Relaxed crystal structures

Mn3FeB4 (Pm), relaxed in r2SCAN:
{"group": "Pm", "cell": {"a": 5.496, "b": 2.942, "c": 4.091, "beta": 89.97}, "sites": [["Fe", "1a", 0.176, 0, 0.121], ["Mn", "1a", 0.6756, 0, 0.378], ["Mn", "1b", 0.3238, 0.5, 0.6214], ["Mn", "1b", 0.8277, 0.5, 0.8775], ["B", "1a", 0.0353, 0, 0.6135], ["B", "1a", 0.5354, 0, 0.8831], ["B", "1b", 0.4678, 0.5, 0.1158], ["B", "1b", 0.9654, 0.5, 0.3827]]}
